Relaxed crystal structures

HfAs2Se2 (R-3m), relaxed in r2SCAN+D4:
{"group": "R-3m", "cell": {"a": 3.692, "c": 31.65}, "sites": [["Hf", "3a", 0, 0, 0], ["Se", "6c", 0, 0, 0.3836], ["As", "6c", 0, 0, 0.1876]]}
